Relaxed structures: Pm-3m SrHg(100) on R-3m CuCrO2(1-102)

5 cells of SrHg(100) on 4 of CuCrO2(1-102), with [02-1] along [13-41]; the film is strained by −4.5% and −4.9% in the plane and +5.1% along its normal. The learned potential PET-MAD placed the film on the substrate, for up to three pairs of terminations. DFT then relaxed up to 6 Å on each side of the interface, with the rest of the substrate held and the rest of the film rigid, and the same atoms of each slab alone.

The interface (32 Cr, 32 Cu, 15 Hg, 64 O and 15 Sr atoms), relaxed in r2SCAN+rVV10:
158
Lattice="5.9385 5.962 0 -5.9385 5.962 0 0 0 44.8" pbc="T T F"
O -2.967 3.904 7.069
O 0.002 3.904 7.069
O 2.971 3.904 7.069
O 0.002 9.866 7.069
Cu -2.968 5.671 7.639
Cu 0.001 5.671 7.639
Cu 2.971 5.671 7.639
Cu 0.001 11.633 7.639
Cr -1.483 2.896 7.657
Cr 1.486 2.896 7.657
Cr -1.483 8.858 7.657
Cr 1.486 8.858 7.657
O -0.001 1.534 8.033
O -2.97 7.496 8.033
O -0.001 7.496 8.033
O 2.968 7.496 8.033
O -1.484 3.154 9.574
O 1.485 3.154 9.574
O -1.484 9.116 9.574
O 1.485 9.116 9.574
Cr -0.001 1.928 10.015
Cr -2.97 7.89 10.015
Cr -0.001 7.89 10.015
Cr 2.968 7.89 10.015
Cu -4.453 4.929 10.067
Cu -1.483 4.929 10.067
Cu 1.486 4.929 10.067
Cu 4.455 4.929 10.067
O -4.455 6.702 10.548
O -1.486 6.702 10.548
O 1.484 6.702 10.548
O 4.453 6.702 10.548
O 0 2.414 11.96
O -2.969 8.376 11.96
O 0 8.376 11.96
O 2.969 8.376 11.96
Cu -2.969 4.18 12.474
Cu 0 4.18 12.474
Cu 2.969 4.18 12.474
Cr -4.454 7.161 12.474
Cr -1.485 7.161 12.474
Cr 1.485 7.161 12.474
Cr 4.454 7.161 12.474
Cu 0 10.142 12.474
O -2.969 5.946 12.989
O 0 5.946 12.989
O 2.969 5.946 12.989
O 0 11.908 12.989
O -1.485 1.718 14.391
O 1.485 1.718 14.391
O -1.485 7.68 14.391
O 1.485 7.679 14.391
Cr 0 0.502 14.906
Cu -1.485 3.484 14.906
Cu 1.485 3.483 14.906
Cr -2.969 6.465 14.906
Cr 0 6.465 14.906
Cr 2.969 6.465 14.906
Cu -1.485 9.445 14.906
Cu 1.485 9.445 14.906
O -4.454 5.25 15.421
O -1.485 5.25 15.421
O 1.485 5.25 15.421
O 4.454 5.25 15.421
O 0 1.021 16.823
O -2.969 6.983 16.823
O 0 6.983 16.823
O 2.969 6.983 16.823
Cu 0 2.787 17.338
Cr -4.454 5.768 17.338
Cr -1.485 5.768 17.338
Cr 1.485 5.768 17.338
Cr 4.454 5.768 17.338
Cu -2.969 8.749 17.338
Cu 0 8.749 17.338
Cu 2.969 8.749 17.338
O -2.969 4.553 17.852
O 0 4.553 17.852
O 2.969 4.553 17.852
O 0 10.515 17.852
O -4.454 6.286 19.255
O -1.485 6.286 19.255
O 1.485 6.286 19.255
O 4.454 6.286 19.255
Cu -1.485 2.09 19.769
Cu 1.485 2.09 19.769
Cr -2.969 5.071 19.769
Cr 0 5.071 19.769
Cr 2.969 5.071 19.769
Cu -1.485 8.052 19.769
Cu 1.485 8.052 19.769
Cr 0 11.033 19.769
O -1.489 3.86 20.291
O 1.484 3.859 20.25
O -1.481 9.821 20.26
O 1.487 9.821 20.297
O -2.972 5.557 21.702
O -0.013 5.564 21.687
O 2.971 5.575 21.679
O 0.016 11.528 21.685
Cu 0.013 1.38 22.127
Cu -2.957 7.334 22.142
Cr -1.49 4.342 22.228
Cr 1.483 4.34 22.167
Cu -0.01 7.334 22.154
Cu 2.968 7.337 22.179
Cr -1.479 10.311 22.179
Cr 1.485 10.3 22.231
O -0.005 3.13 22.627
O 2.981 3.135 22.604
O -0.003 9.091 22.646
O -2.973 3.127 22.696
O 1.469 4.907 24.055
O 4.5 4.942 24.082
O -4.463 4.89 24.213
O -1.515 4.867 24.203
Cu -4.399 6.763 24.378
Cu 4.652 6.782 24.363
Cu 1.366 6.694 24.456
Cr 0.036 3.636 24.641
Cr 2.989 3.727 24.579
Cu -1.581 6.688 24.59
Cr -0.036 9.592 24.648
Cr -2.995 3.59 24.715
O 1.542 2.48 25.153
O -1.464 2.443 25.346
O 1.437 8.343 25.305
O -1.548 8.432 25.276
Sr 3.318 6.824 26.936
Sr -4.821 5.419 27.046
Sr -0.132 7.856 27.194
Sr -1.239 4.195 27.325
Sr 2.356 2.935 27.359
Hg 1.148 5.474 29.248
Hg -1.262 10.389 29.223
Hg -0.141 1.722 29.274
Hg -2.49 6.512 29.298
Hg 2.265 9.061 29.3
Sr 2.276 3.042 31.322
Sr 3.435 6.645 31.343
Sr -0.136 7.842 31.296
Sr -1.248 4.227 31.367
Sr -4.842 5.43 31.378
Hg -0.101 1.86 33.461
Hg 1.087 5.437 33.461
Hg -2.476 6.629 33.461
Hg 2.274 9.014 33.461
Hg -1.289 10.206 33.461
Sr 2.27 3.043 35.486
Sr -1.293 4.236 35.486
Sr -4.856 5.428 35.486
Sr 3.458 6.62 35.486
Sr -0.105 7.813 35.486
Hg -0.103 1.849 37.514
Hg 1.084 5.426 37.514
Hg -2.479 6.619 37.514
Hg 2.272 9.003 37.514
Hg -1.291 10.196 37.514

The strained slab of Pm-3m SrHg(100) alone (15 Hg and 15 Sr atoms), relaxed in r2SCAN+rVV10:
30
Lattice="5.9385 5.962 0 -5.9385 5.962 0 0 0 24" pbc="T T F"
Sr 2.461 3.258 6.893
Sr -1.102 4.452 6.893
Sr -4.665 5.643 6.894
Sr 3.65 6.835 6.892
Sr 0.087 8.029 6.894
Hg 0.085 2.067 8.834
Hg 1.274 5.644 8.834
Hg -2.289 6.837 8.835
Hg 2.462 9.22 8.834
Hg -1.103 10.413 8.834
Sr 2.46 3.26 10.937
Sr -1.103 4.453 10.937
Sr -4.666 5.644 10.935
Sr 3.648 6.837 10.937
Sr 0.085 8.03 10.938
Hg 0.084 2.069 13.045
Hg 1.272 5.646 13.045
Hg -2.292 6.838 13.045
Hg 2.459 9.223 13.045
Hg -1.104 10.415 13.045
Sr 2.455 3.252 15.07
Sr -1.108 4.445 15.07
Sr -4.671 5.637 15.07
Sr 3.643 6.83 15.07
Sr 0.08 8.022 15.07
Hg 0.082 2.058 17.098
Hg 1.269 5.635 17.098
Hg -2.294 6.828 17.098
Hg 2.457 9.213 17.098
Hg -1.106 10.405 17.098

The strained slab of Pm-3m SrHg(100) alone (15 Hg and 15 Sr atoms), relaxed in r2SCAN+rVV10:
30
Lattice="5.9385 5.962 0 -5.9385 5.962 0 0 0 24" pbc="T T F"
Hg -0.909 2.33 6.842
Hg 3.842 4.715 6.842
Hg 0.279 5.907 6.842
Hg -3.284 7.1 6.842
Hg 1.467 9.484 6.842
Sr 1.466 3.525 8.866
Sr -2.097 4.718 8.866
Sr -5.66 5.91 8.866
Sr 2.653 7.103 8.866
Sr -0.91 8.295 8.866
Hg -0.911 2.334 10.921
Hg 3.84 4.719 10.921
Hg 0.277 5.911 10.921
Hg -3.286 7.104 10.921
Hg 1.465 9.489 10.921
Sr 1.464 3.527 13.005
Sr -2.099 4.719 13.005
Sr -5.662 5.912 13.005
Sr 2.652 7.104 13.005
Sr -0.911 8.296 13.005
Hg -0.91 2.336 15.118
Hg 3.841 4.721 15.118
Hg 0.278 5.913 15.118
Hg -3.285 7.106 15.118
Hg 1.466 9.491 15.118
Sr 1.466 3.524 17.082
Sr -2.097 4.717 17.082
Sr -5.66 5.909 17.082
Sr 2.654 7.101 17.082
Sr -0.909 8.294 17.082
